Relaxed point defects in AlAgBe2O4 (P-3m1)

Each is one defect in a periodic cell, named by the atoms that it adds and removes. Nearby atoms may have rearranged, and its site needn't be the most stable one. Unless it was free, the lattice is the bulk crystal's, which may come from another functional.

N in place of one O atom (Ag12Al12Be24NO47, charge +1), loosely relaxed in r2SCAN+rVV10:
96
Lattice="8.3558 4.8242 0 0 9.6485 0 0 0 10.4773" pbc="T T T"
Al 1.387 7.245 -0.001
O 2.775 1.603 1.003
O 1.381 4.026 1.006
O 4.166 4.025 0.984
O 6.953 4.03 0.999
O 2.779 6.433 0.985
O 5.564 6.433 0.969
O 8.321 6.452 0.963
O 1.399 8.85 0.998
O 4.199 8.834 0.967
O 6.961 8.853 0.966
O 5.561 11.266 0.987
O 8.345 11.263 0.986
Be 6.651 3.884 2.516
Be 1.367 4.421 2.499
Be 8.151 6.477 2.521
Be 4.103 4.004 2.603
Be 5.536 6.433 2.593
Be 2.803 6.486 2.612
Be 4.266 8.799 2.598
Be 1.542 8.857 2.633
Be 6.952 8.874 2.588
Be 2.849 11.087 2.609
Be 5.536 11.226 2.612
Be 8.332 11.336 2.606
O 4.124 2.401 3.107
O 2.75 4.84 3.105
O 5.523 4.814 3.091
O 4.192 7.21 3.099
O 1.39 7.256 3.1
O 6.905 7.28 3.079
O 2.96 9.552 3.099
O 5.607 9.659 3.097
O 8.348 9.692 3.096
O 6.933 12.096 3.102
N 0.433 0.339 3.314
O 1.27 1.752 3.251
Ag 0.007 4.833 5.244
Ag 5.589 4.829 5.241
Ag 4.192 7.229 5.231
Ag 6.966 7.241 5.226
Ag 1.393 7.251 5.247
Ag 2.829 9.635 5.242
Ag 5.59 9.657 5.229
Ag 0.032 0.037 5.318
Ag 1.406 2.418 5.293
Ag 4.184 2.419 5.25
Ag 2.787 4.825 5.255
Ag 6.975 12.089 5.255
O 1.395 2.423 7.406
O 4.175 2.419 7.379
O 2.781 4.826 7.379
O 5.566 4.827 7.37
O 8.347 4.819 7.403
O 1.388 7.238 7.378
O 4.172 7.24 7.356
O 6.966 7.239 7.361
O 2.78 9.655 7.375
O 5.566 9.655 7.358
O 8.353 9.653 7.371
O 6.96 12.065 7.38
Be 4.174 5.634 7.841
Be 5.568 8.045 7.833
Be 6.955 10.458 7.842
Be 1.391 0.805 7.872
Be 2.783 3.22 7.866
Be 5.566 3.222 7.855
Be 1.387 5.634 7.854
Be 6.959 5.628 7.854
Be 2.779 8.046 7.852
Be 8.355 8.046 7.853
Be 4.171 10.457 7.853
Be 8.351 12.866 7.867
O 1.388 0.808 9.503
O 0.002 3.225 9.487
O 2.773 3.22 9.506
O 5.564 3.225 9.496
O 1.383 5.629 9.497
O 4.168 5.634 9.478
O 6.957 5.625 9.486
O 2.777 8.041 9.49
O 5.567 8.044 9.467
O 4.17 10.462 9.493
O 6.953 10.46 9.479
O 8.347 12.87 9.506
Al 5.556 4.839 10.448
Al 6.947 7.246 10.436
Al 8.336 9.656 10.447
Al 0.002 0.004 10.475
Al 1.386 2.409 10.476
Al 4.167 2.415 10.476
Al 2.787 4.834 10.451
Al 4.174 7.241 10.454
Al 2.786 9.646 10.47
Al 5.564 9.652 10.455
Al 6.955 12.057 10.455

N in place of one O atom (Ag12Al12Be24NO47, atomic moments summing to 0.7 μB), loosely relaxed in r2SCAN+rVV10:
96
Lattice="8.3558 4.8242 0 0 9.6485 0 0 0 10.4773" pbc="T T T"
Al 5.583 4.835 0.007
Al 4.175 7.237 0.001
Al 6.958 7.257 0.012
Al 2.794 9.645 -0.001
Al 8.354 9.644 0.002
Al 5.567 9.659 0
Al 6.969 12.064 -0.001
O 2.78 1.614 0.969
O 1.386 3.991 0.978
O 4.182 4.023 0.979
O 6.984 4.036 0.989
O 0.002 6.43 0.981
O 2.782 6.424 0.982
O 5.556 6.441 0.993
O 1.4 8.831 0.975
O 4.176 8.848 0.982
O 6.946 8.87 0.988
O 5.57 11.268 0.981
N 8.304 6.444 1.079
Be 2.77 1.61 2.607
Be 1.38 4.017 2.617
Be 4.17 4.022 2.614
Be 6.957 4.022 2.629
Be 2.775 6.434 2.616
Be 5.557 6.44 2.631
Be 1.382 8.848 2.613
Be 4.167 8.849 2.617
Be 6.948 8.848 2.625
Be 5.56 11.26 2.616
Be 8.349 11.257 2.616
Be 8.324 6.43 2.704
O 1.384 2.418 3.13
O 4.164 2.415 3.094
O 2.774 4.824 3.094
O 5.56 4.826 3.103
O 1.383 7.237 3.098
O 4.158 7.242 3.103
O 8.348 9.65 3.098
O 2.772 9.655 3.091
O 5.555 9.658 3.102
O 6.953 12.059 3.098
O 6.922 7.255 3.171
O 8.343 14.454 3.155
Ag 1.398 2.42 5.248
Ag 4.175 2.414 5.229
Ag -0.001 4.825 5.232
Ag 2.782 4.822 5.229
Ag 5.57 4.824 5.239
Ag 1.39 7.238 5.233
Ag 4.175 7.239 5.237
Ag 2.785 9.649 5.223
Ag 5.569 9.649 5.237
Ag 6.964 12.061 5.233
Ag 6.946 7.246 5.273
Ag 8.352 14.459 5.264
O 1.402 2.412 7.377
O 0.006 4.827 7.368
O 2.793 4.826 7.367
O 5.578 4.825 7.376
O 1.401 7.234 7.371
O 4.186 7.234 7.374
O 6.968 7.237 7.388
O 0.009 9.645 7.384
O 2.8 9.643 7.36
O 5.579 9.647 7.374
O 4.189 12.06 7.367
O 6.97 12.061 7.371
Be 2.798 3.219 7.847
Be 1.409 10.446 7.841
Be 0.004 3.221 7.851
Be 1.398 5.627 7.856
Be 4.185 5.629 7.859
Be 6.97 5.63 7.862
Be 0.007 8.035 7.856
Be 2.794 8.037 7.855
Be 5.574 8.042 7.865
Be 4.187 10.451 7.853
Be 6.968 10.453 7.858
Be 5.579 12.866 7.859
O 0.001 3.225 9.477
O 2.795 3.218 9.48
O 5.58 3.225 9.495
O 1.395 5.62 9.492
O 4.185 5.629 9.493
O 6.971 5.633 9.493
O 0.007 8.038 9.489
O 2.788 8.038 9.49
O 5.572 8.045 9.498
O 1.416 10.44 9.464
O 4.18 10.457 9.489
O 6.966 10.455 9.492
Al 1.404 2.4 10.415
Al 0.031 9.644 10.449
Al 4.185 2.418 10.473
Al 2.789 4.82 10.474
Al 1.398 7.227 10.475

N in place of one O atom (Ag12Al12Be24NO47, charge -1), loosely relaxed in r2SCAN+rVV10:
96
Lattice="8.3558 4.8242 0 0 9.6485 0 0 0 10.4773" pbc="T T T"
Al 1.386 2.411 0.006
Al 5.576 4.819 0.005
Al 1.39 7.244 0.005
Al 6.968 7.234 0.006
Al 2.781 9.644 0.006
Al 6.964 12.069 0.005
Al 8.351 14.468 0.032
O 0 1.615 0.989
O 2.786 1.61 0.979
O 1.393 4.029 0.973
O 4.172 4.018 0.975
O 6.952 4.015 0.996
O -0.001 6.43 0.981
O 2.788 6.43 0.974
O 5.568 6.433 0.98
O 1.401 8.841 0.991
O 4.184 8.841 0.974
O 6.961 8.85 0.975
O 5.567 11.255 0.975
Be 2.78 1.608 2.621
Be 1.392 4.026 2.613
Be 4.17 4.023 2.615
Be 2.783 6.43 2.614
Be 5.572 6.431 2.622
Be 4.181 8.846 2.614
Be 6.958 8.849 2.615
Be 5.565 11.254 2.615
Be 8.352 11.261 2.623
Be 0 1.584 2.668
Be 6.982 4.034 2.671
Be 1.369 8.859 2.67
O 4.175 2.415 3.093
O 1.413 2.45 3.092
O 2.781 4.827 3.091
O 5.523 4.829 3.095
O 1.408 7.201 3.095
O 4.174 7.238 3.095
O 6.938 7.273 3.094
O 5.567 9.65 3.092
O 8.352 9.649 3.094
O 2.825 9.652 3.094
O 6.94 12.024 3.093
N 8.353 4.826 3.196
Ag 1.39 2.399 5.227
Ag 4.176 2.415 5.228
Ag 2.79 4.824 5.228
Ag 5.578 4.824 5.227
Ag 4.175 7.237 5.229
Ag 6.969 7.228 5.227
Ag 1.379 7.253 5.228
Ag 5.567 9.645 5.227
Ag 8.353 9.648 5.229
Ag 2.768 9.651 5.228
Ag 6.973 12.071 5.227
Ag 0.012 9.64 5.252
O 1.395 2.411 7.375
O 0.002 4.824 7.371
O 2.787 4.823 7.371
O 5.572 4.822 7.372
O 1.395 7.234 7.372
O 4.181 7.235 7.369
O 6.965 7.236 7.374
O 0.002 9.648 7.391
O 2.787 9.647 7.374
O 5.572 9.647 7.371
O 4.179 12.058 7.371
O 6.964 12.058 7.374
Be 0.001 3.214 7.853
Be 2.783 3.213 7.853
Be 1.394 5.631 7.853
Be 4.183 5.625 7.852
Be 6.97 5.623 7.86
Be 0.001 8.047 7.857
Be 2.784 8.04 7.853
Be 5.575 8.038 7.854
Be 1.387 10.448 7.863
Be 4.176 10.45 7.852
Be 6.964 10.455 7.852
Be 5.573 12.865 7.852
O 1.389 0.803 9.5
O 2.781 3.215 9.488
O 5.567 3.213 9.486
O 1.392 5.631 9.488
O 4.182 5.626 9.486
O 6.963 5.629 9.497
O 0 8.04 9.493
O 2.787 8.039 9.487
O 5.572 8.04 9.488
O 8.355 8.044 9.487
O 4.174 10.451 9.487
O 6.962 10.458 9.486
Al 4.176 2.411 10.472
Al 2.787 4.825 10.469
Al 4.179 7.234 10.472
Al 5.571 9.651 10.47
Al 8.354 9.652 10.473

One O vacancy (Ag12Al12Be24O47, charge +2), loosely relaxed in r2SCAN+rVV10:
95
Lattice="8.3558 4.8242 0 0 9.6485 0 0 0 10.4773" pbc="T T T"
O 2.784 1.608 0.991
O 1.392 4.016 0.997
O 4.18 4.02 0.997
O 6.963 4.02 1.016
O -0.001 6.433 0.991
O 2.78 6.434 0.998
O 5.571 6.432 0.99
O 8.355 6.43 1.017
O 1.391 8.845 1.015
O 4.174 8.845 0.996
O 6.963 8.841 0.997
O 5.573 11.259 0.999
Be 6.59 3.809 2.493
Be 8.352 6.86 2.493
Be 1.761 8.63 2.493
Be 2.781 1.605 2.603
Be 4.113 4.004 2.621
Be 1.407 4.084 2.62
Be 0 6.436 2.602
Be 2.83 6.387 2.621
Be 5.571 6.432 2.602
Be 4.238 8.828 2.62
Be 6.944 8.907 2.62
Be 5.523 11.211 2.622
O 1.382 2.424 3.12
O 4.16 2.405 3.119
O 2.782 4.824 3.128
O 5.559 4.813 3.117
O 1.404 7.237 3.117
O 4.19 7.229 3.114
O 6.967 7.251 3.117
O 2.79 9.636 3.117
O 5.568 9.649 3.128
O 8.353 9.666 3.118
O 6.946 12.063 3.119
Ag 8.354 4.824 5.192
Ag 1.386 2.402 5.256
Ag 0 4.825 5.254
Ag 2.783 4.82 5.266
Ag 5.578 4.823 5.259
Ag 1.395 7.242 5.26
Ag 4.18 7.231 5.253
Ag 6.964 7.23 5.26
Ag 2.777 9.645 5.259
Ag 5.569 9.654 5.266
Ag 4.17 12.054 5.255
Ag 6.963 12.076 5.256
O 1.392 2.405 7.366
O 0.001 4.819 7.367
O 2.785 4.821 7.371
O 5.576 4.824 7.371
O 1.39 7.237 7.372
O 4.176 7.236 7.369
O 6.964 7.23 7.372
O 0.001 9.647 7.405
O 2.782 9.648 7.371
O 5.571 9.647 7.371
O 4.181 12.061 7.366
O 6.968 12.063 7.365
Be 2.788 3.215 7.853
Be 5.573 3.218 7.854
Be 1.391 5.625 7.853
Be 4.177 5.631 7.852
Be 6.978 5.619 7.86
Be 2.783 8.039 7.855
Be 5.567 8.038 7.854
Be 8.354 8.036 7.854
Be 0.002 8.056 7.859
Be 1.379 10.441 7.859
Be 6.964 10.448 7.851
Be 4.179 10.453 7.853
O 1.388 0.802 9.504
O 0 3.208 9.497
O 2.789 3.217 9.49
O 5.577 3.22 9.497
O 1.39 5.621 9.491
O 4.172 5.631 9.488
O 6.965 5.626 9.506
O 2.777 8.045 9.498
O 5.563 8.042 9.491
O 6.963 10.447 9.488
O 4.181 10.455 9.49
O 8.354 12.867 9.504
Al -0.001 -0.001 10.473
Al 1.405 2.413 10.455
Al 2.785 4.825 10.467
Al 5.559 4.835 10.454
Al 1.387 7.223 10.454
Al 4.173 7.236 10.471
Al 6.949 7.239 10.454
Al 5.57 9.649 10.468
Al 8.354 9.645 10.471
Al 2.793 9.659 10.454
Al 6.967 12.046 10.454
Al 4.181 12.061 10.471

One O vacancy (Ag12Al12Be24O47, charge +1, atomic moments summing to 0.7 μB), loosely relaxed in r2SCAN+rVV10:
95
Lattice="8.3558 4.8242 0 0 9.6485 0 0 0 10.4773" pbc="T T T"
Al -0.001 -0.001 0.004
O 2.786 1.609 0.987
O 1.393 4.019 0.988
O 4.176 4.02 0.988
O 6.965 4.022 1.024
O 2.783 6.431 0.989
O 5.567 6.433 0.987
O 8.355 6.428 1.024
O 1.389 8.846 1.024
O 4.177 8.844 0.988
O 6.962 8.844 0.988
O 5.571 11.256 0.989
O 8.355 11.254 0.987
Be 6.637 3.835 2.534
Be 8.352 6.806 2.534
Be 1.714 8.658 2.534
Be 2.783 1.608 2.605
Be 4.122 4.009 2.615
Be 1.405 4.073 2.616
Be 2.82 6.393 2.616
Be 5.567 6.433 2.604
Be 4.228 8.832 2.616
Be 6.945 8.897 2.616
Be 5.531 11.218 2.616
Be 8.354 11.257 2.605
O 1.394 2.44 3.103
O 4.164 2.407 3.109
O 2.782 4.824 3.117
O 5.54 4.815 3.102
O 1.412 7.219 3.102
O 4.186 7.231 3.108
O 6.955 7.266 3.102
O 2.809 9.639 3.103
O 5.568 9.65 3.117
O 8.353 9.662 3.109
O 6.939 12.044 3.103
Ag 0 9.647 5.069
Ag 4.17 2.408 5.249
Ag 4.182 7.232 5.25
Ag 8.354 9.65 5.249
Ag 1.383 2.397 5.259
Ag 2.784 4.825 5.258
Ag 5.582 4.828 5.259
Ag 1.386 7.247 5.259
Ag 6.966 7.226 5.259
Ag 2.771 9.647 5.259
Ag 5.57 9.645 5.258
Ag 6.974 12.074 5.259
O 1.393 2.409 7.384
O 0.001 4.82 7.373
O 2.786 4.822 7.376
O 5.573 4.822 7.384
O 1.393 7.235 7.385
O 4.178 7.235 7.374
O 6.965 7.234 7.385
O 0.001 9.647 7.388
O 2.785 9.646 7.385
O 5.572 9.647 7.376
O 4.18 12.06 7.373
O 6.965 12.06 7.384
Be 0 3.21 7.859
Be 2.784 3.212 7.856
Be 1.391 5.629 7.856
Be 4.181 5.627 7.855
Be 6.989 5.612 7.851
Be 2.782 8.041 7.858
Be 5.572 8.036 7.856
Be 0.001 8.068 7.85
Be 1.368 10.436 7.851
Be 4.175 10.451 7.855
Be 6.965 10.453 7.856
Be 5.575 12.865 7.859
O 1.385 0.8 9.51
O 2.788 3.217 9.495
O 5.577 3.22 9.505
O 1.39 5.624 9.494
O 4.174 5.63 9.493
O 6.968 5.624 9.51
O 2.776 8.045 9.504
O 5.565 8.041 9.494
O 8.355 8.031 9.505
O 6.963 10.448 9.494
O 4.179 10.455 9.494
O 8.355 12.871 9.51
Al 1.402 2.411 10.463
Al 4.18 2.413 10.472
Al 2.784 4.825 10.467
Al 5.564 4.834 10.463
Al 1.386 7.227 10.463
Al 4.173 7.237 10.472
Al 6.951 7.235 10.463
Al 5.569 9.648 10.467
Al 8.355 9.645 10.472
Al 2.789 9.658 10.463
Al 6.969 12.051 10.463

One Ag vacancy (Ag11Al12Be24O48, charge -1), relaxed in r2SCAN+rVV10:
95
Lattice="8.3558 4.8242 0 0 9.6485 0 0 0 10.4773" pbc="T T T"
O 0.001 1.613 0.979
O 2.79 1.61 0.984
O 1.395 4.018 0.981
O 4.18 4.021 0.98
O 0.001 6.429 0.984
O 2.785 6.432 0.981
O 5.568 6.434 0.984
O 1.398 8.842 0.979
O 4.179 8.846 0.981
O 6.964 8.843 0.98
O 5.574 11.257 0.981
O 6.96 13.666 0.979
Be -0.001 1.549 2.644
Be 2.783 1.607 2.623
Be 1.391 4.011 2.621
Be 4.187 4.025 2.62
Be 7.014 4.051 2.644
Be 0.001 6.435 2.623
Be 2.777 6.439 2.62
Be 5.572 6.432 2.623
Be 4.169 8.849 2.621
Be 6.964 8.835 2.62
Be 1.341 8.875 2.644
Be 5.578 11.263 2.621
O -0.001 0.001 3.1
O 1.395 2.408 3.108
O 4.182 2.416 3.099
O -0.001 4.82 3.099
O 2.784 4.825 3.098
O 5.573 4.83 3.106
O 1.386 7.237 3.106
O 4.172 7.24 3.098
O 6.96 7.233 3.106
O 5.57 9.65 3.098
O 2.782 9.655 3.107
O 6.968 12.062 3.108
Ag 1.359 2.352 5.234
Ag 0.001 4.824 5.234
Ag 2.782 4.817 5.234
Ag 5.637 4.825 5.233
Ag 4.178 7.237 5.234
Ag 6.996 7.181 5.233
Ag 1.359 7.288 5.233
Ag 2.723 9.651 5.233
Ag 5.575 9.655 5.234
Ag 4.179 12.06 5.234
Ag 7.001 12.12 5.233
O 1.39 2.41 7.359
O 0.003 4.828 7.37
O 2.788 4.822 7.37
O 5.576 4.818 7.361
O 1.398 7.239 7.361
O 4.185 7.232 7.37
O 6.971 7.235 7.361
O 0.003 9.647 7.367
O 2.786 9.642 7.361
O 5.574 9.648 7.37
O 4.176 12.057 7.369
O 6.963 12.065 7.359
Be 0.002 3.213 7.846
Be 2.78 3.209 7.848
Be 1.394 5.637 7.848
Be 4.189 5.624 7.848
Be 7.017 5.598 7.824
Be 2.786 8.04 7.846
Be 5.58 8.033 7.848
Be 0.002 8.099 7.824
Be 1.344 10.421 7.825
Be 4.171 10.448 7.848
Be 6.966 10.461 7.848
Be 5.575 12.865 7.845
O 1.398 0.806 9.489
O 0.001 3.22 9.485
O 2.785 3.216 9.488
O 5.568 3.214 9.485
O 1.394 5.629 9.488
O 4.18 5.627 9.488
O 6.96 5.63 9.49
O 0.001 8.035 9.489
O 2.789 8.038 9.485
O 5.573 8.04 9.488
O 4.178 10.451 9.488
O 6.964 10.454 9.488
Al 0.001 0 10.473
Al 1.391 2.407 10.473
Al 4.179 2.412 10.473
Al 0.001 4.824 10.473
Al 2.786 4.824 10.473
Al 5.578 4.824 10.473
Al 1.391 7.241 10.473
Al 4.179 7.236 10.473
Al 6.967 7.231 10.473
Al 2.781 9.648 10.473
Al 5.572 9.648 10.473
Al 6.967 12.066 10.473

One Be vacancy (Ag12Al12Be23O48, charge -1, atomic moments summing to 0.9 μB), loosely relaxed in r2SCAN+rVV10:
95
Lattice="8.3558 4.8242 0 0 9.6485 0 0 0 10.4773" pbc="T T T"
Al 0 0.035 0.039
Al 1.362 2.395 0.04
Al 4.172 2.41 0
Al 0 4.821 0.005
Al 2.78 4.821 -0.001
Al 5.574 4.828 0.005
Al 1.392 7.244 0
Al 4.183 7.234 0
Al 6.992 7.22 0.04
Al 5.576 9.646 0
Al 2.78 9.652 0.006
Al 6.963 12.068 -0.001
O 8.354 6.432 0.907
O 1.398 4.029 0.994
O 4.179 4.022 0.981
O 0 6.433 0.98
O 2.785 6.432 0.973
O 5.561 6.432 0.993
O 1.396 8.837 0.993
O 4.177 8.846 0.979
O 6.959 8.854 0.992
O 2.794 11.259 0.994
O 5.57 11.259 0.973
O 6.958 13.662 0.993
Be 2.774 1.634 2.647
Be 1.408 4.001 2.646
Be 4.19 4.029 2.62
Be 0.001 6.42 2.62
Be 2.785 6.436 2.611
Be 5.579 6.464 2.645
Be 1.368 8.841 2.646
Be 6.943 8.827 2.644
Be 4.165 8.855 2.621
Be 5.57 11.257 2.611
Be 6.991 13.665 2.644
O -0.001 4.822 3.112
O 5.576 4.83 3.116
O 2.822 4.862 3.099
O 1.404 7.189 3.096
O 4.128 7.252 3.096
O 2.78 9.653 3.111
O 5.533 9.688 3.096
O 6.95 12.014 3.098
O 4.226 12.078 3.099
O 1.595 2.532 3.229
O 6.759 7.358 3.223
O 0 9.416 3.226
Ag 1.399 2.414 5.231
Ag 2.79 4.83 5.215
Ag 5.576 4.835 5.219
Ag 1.398 7.231 5.216
Ag 4.177 7.231 5.216
Ag 6.957 7.244 5.231
Ag 0.007 9.641 5.23
Ag 8.35 9.643 5.22
Ag 2.777 9.654 5.222
Ag 5.575 9.654 5.217
Ag 4.183 12.06 5.215
Ag 6.961 12.054 5.215
O 0.001 0.006 7.349
O 1.387 2.408 7.349
O 0.002 4.831 7.348
O 5.567 4.82 7.344
O 4.175 2.41 7.356
O 2.783 4.821 7.354
O 1.394 7.24 7.359
O 4.183 7.234 7.36
O 6.97 7.233 7.353
O 2.792 9.645 7.352
O 5.575 9.646 7.361
O 6.964 12.064 7.356
Be 4.177 5.628 7.85
Be -0.001 3.221 7.858
Be 2.779 3.211 7.859
Be 5.568 3.215 7.85
Be 1.39 5.633 7.851
Be 6.962 5.628 7.857
Be 0.002 8.048 7.859
Be 2.789 8.041 7.852
Be 5.578 8.037 7.859
Be 1.398 10.449 7.857
Be 4.18 10.448 7.852
Be 6.964 10.454 7.851
O 0 3.248 9.467
O 2.776 3.212 9.487
O 5.565 3.216 9.478
O 1.391 5.634 9.479
O 4.174 5.624 9.478
O 6.936 5.613 9.466
O 2.79 8.04 9.48
O 5.579 8.036 9.489
O 1.418 10.439 9.466
O 4.181 10.451 9.48
O 6.964 10.459 9.479
O 8.355 12.876 9.487

One interstitial O atom (Ag12Al12Be24O49, charge -2), loosely relaxed in r2SCAN+rVV10:
97
Lattice="8.3558 4.8242 0 0 9.6485 0 0 0 10.4773" pbc="T T T"
Al 5.603 4.825 0.005
Al 8.355 4.825 0.004
Al 6.979 12.09 0.006
O 0.023 1.648 0.931
O 2.804 1.621 0.938
O 1.408 4.031 0.926
O 4.166 4.024 0.933
O 6.979 4.031 0.93
O 0.037 6.422 0.932
O 2.797 6.444 0.937
O 5.579 6.47 0.934
O 1.436 8.847 0.932
O 4.193 8.854 0.926
O 6.978 8.851 0.938
O 5.565 11.246 0.931
Be 0.039 1.607 2.567
Be 2.82 1.63 2.573
Be 1.408 4.032 2.564
Be 4.193 4.056 2.569
Be 5.563 6.432 2.569
Be 2.782 6.454 2.574
Be 6.978 8.834 2.574
Be 1.41 8.883 2.568
Be 4.193 8.855 2.563
Be 5.608 11.254 2.567
Be 8.347 11.253 2.568
O 0.134 0.081 2.99
O 1.438 2.449 3.045
O 4.201 2.428 3.048
O 0.021 4.797 3.042
O 2.766 4.848 3.042
O 5.472 4.901 3.001
O 6.978 7.239 3.048
O 4.163 7.271 3.042
O 5.578 9.622 3.044
O 2.837 9.674 3.044
O 6.977 11.937 2.993
O 1.399 7.252 3.051
Be 6.989 13.678 3.104
O 7.002 13.673 4.691
Ag 1.531 2.49 5.187
Ag 0.005 4.722 5.185
Ag 2.707 4.907 5.186
Ag 6.982 7.144 5.184
Ag 1.31 7.304 5.184
Ag 4.08 7.298 5.185
Ag 5.595 9.53 5.185
Ag 2.911 9.725 5.187
Ag 4.286 12.121 5.186
Ag 0.321 0.189 5.294
Ag 5.304 4.996 5.278
Ag 6.974 11.72 5.289
O 1.416 2.428 7.34
O 4.197 2.423 7.336
O 0.018 4.826 7.341
O 2.793 4.836 7.342
O 1.406 7.248 7.33
O 6.98 7.243 7.334
O 4.188 7.252 7.341
O 5.585 9.649 7.341
O 2.81 9.661 7.341
O 0.032 0.019 7.446
O 5.571 4.842 7.432
O 6.979 12.052 7.44
Be 1.4 0.809 7.846
Be 0.015 3.223 7.813
Be 2.806 3.228 7.813
Be 5.6 3.233 7.845
Be 1.406 5.64 7.812
Be 4.203 5.633 7.843
Be 6.98 5.623 7.845
Be 5.587 8.045 7.813
Be 0.002 8.058 7.845
Be 2.798 8.051 7.812
Be 4.197 10.466 7.814
Be 6.979 10.472 7.845
O 0.015 3.231 9.443
O 2.797 3.224 9.444
O 1.411 5.637 9.443
O 2.803 8.048 9.442
O 5.585 8.054 9.443
O 4.189 10.461 9.443
O 1.417 0.82 9.471
O 5.571 3.219 9.474
O 4.186 5.643 9.47
O 6.977 5.656 9.474
O 0.029 8.041 9.474
O 6.978 10.453 9.471
Al 1.408 2.422 10.432
Al 4.193 2.422 10.436
Al 0.014 4.835 10.431
Al 2.801 4.835 10.431
Al 1.409 7.246 10.435
Al 4.193 7.246 10.431
Al 6.978 7.248 10.435
Al 2.8 9.659 10.432
Al 5.585 9.659 10.431

One interstitial O atom (Ag12Al12Be24O49, charge -1, atomic moments summing to 0.9 μB), loosely relaxed in r2SCAN+rVV10:
97
Lattice="8.3558 4.8242 0 0 9.6485 0 0 0 10.4773" pbc="T T T"
Al 5.6 4.828 0.006
Al 8.354 4.829 0.001
Al 6.975 12.089 0
O 0.021 1.648 0.938
O 2.8 1.621 0.944
O 1.406 4.034 0.934
O 4.173 4.027 0.945
O 0.027 6.429 0.938
O 2.792 6.448 0.943
O 5.58 6.463 0.946
O 1.426 8.852 0.938
O 4.189 8.855 0.934
O 6.976 8.855 0.944
O 5.563 11.248 0.937
O 6.981 13.678 0.958
Be 0.039 1.639 2.565
Be 2.815 1.63 2.578
Be 1.415 4.039 2.568
Be 4.194 4.053 2.578
Be 0.001 6.422 2.569
Be 5.568 6.431 2.579
Be 2.782 6.454 2.577
Be 4.19 8.846 2.568
Be 6.977 8.839 2.577
Be 1.421 8.878 2.57
Be 5.581 11.239 2.565
O 0.131 0.101 3.01
O 5.505 4.881 3.045
O 6.958 11.929 3.012
Be 7.003 13.667 3.003
O 4.198 2.425 3.064
O 1.437 2.455 3.061
O 0.02 4.805 3.057
O 2.776 4.851 3.052
O 6.98 7.242 3.064
O 1.39 7.258 3.06
O 4.168 7.261 3.052
O 5.574 9.619 3.06
O 2.831 9.67 3.059
O 7.162 13.58 4.668
Ag 0.318 0.256 5.249
Ag 1.533 2.528 5.195
Ag 4.246 2.453 5.194
Ag 0.039 4.732 5.193
Ag 2.748 4.909 5.193
Ag 6.981 7.185 5.194
Ag 1.31 7.304 5.191
Ag 4.107 7.253 5.193
Ag 5.573 9.517 5.195
Ag 2.908 9.692 5.194
Ag 6.911 11.693 5.248
Ag 5.399 4.939 5.273
O 1.413 2.432 7.333
O 4.193 2.427 7.332
O 0.011 4.831 7.331
O 2.791 4.841 7.342
O 6.975 7.244 7.33
O 1.397 7.253 7.326
O 4.183 7.252 7.341
O 5.58 9.65 7.333
O 2.801 9.664 7.331
O 0.023 0.026 7.39
O 5.569 4.844 7.411
O 6.968 12.056 7.389
Be 1.398 0.814 7.841
Be 0.009 3.226 7.814
Be 2.803 3.236 7.818
Be 5.591 3.235 7.842
Be 1.403 5.644 7.814
Be 4.195 5.637 7.844
Be 6.974 5.629 7.841
Be 5.579 8.044 7.818
Be 2.793 8.051 7.814
Be 4.19 10.468 7.815
Be 6.974 10.472 7.841
Be 8.355 12.884 7.827
O 0.011 3.232 9.442
O 2.797 3.228 9.447
O 1.406 5.64 9.443
O 2.798 8.051 9.443
O 5.583 8.052 9.446
O 4.186 10.463 9.442
O 1.409 0.82 9.464
O 5.575 3.223 9.472
O 4.187 5.642 9.471
O 6.977 5.65 9.471
O 0.017 8.049 9.463
O 6.974 10.459 9.464
Al 1.406 2.426 10.432
Al 4.189 2.424 10.438
Al 0.012 4.837 10.432
Al 2.799 4.838 10.437
Al 1.403 7.249 10.432
Al 4.19 7.246 10.436
Al 6.976 7.249 10.438
Al 2.797 9.661 10.432
Al 5.582 9.659 10.431
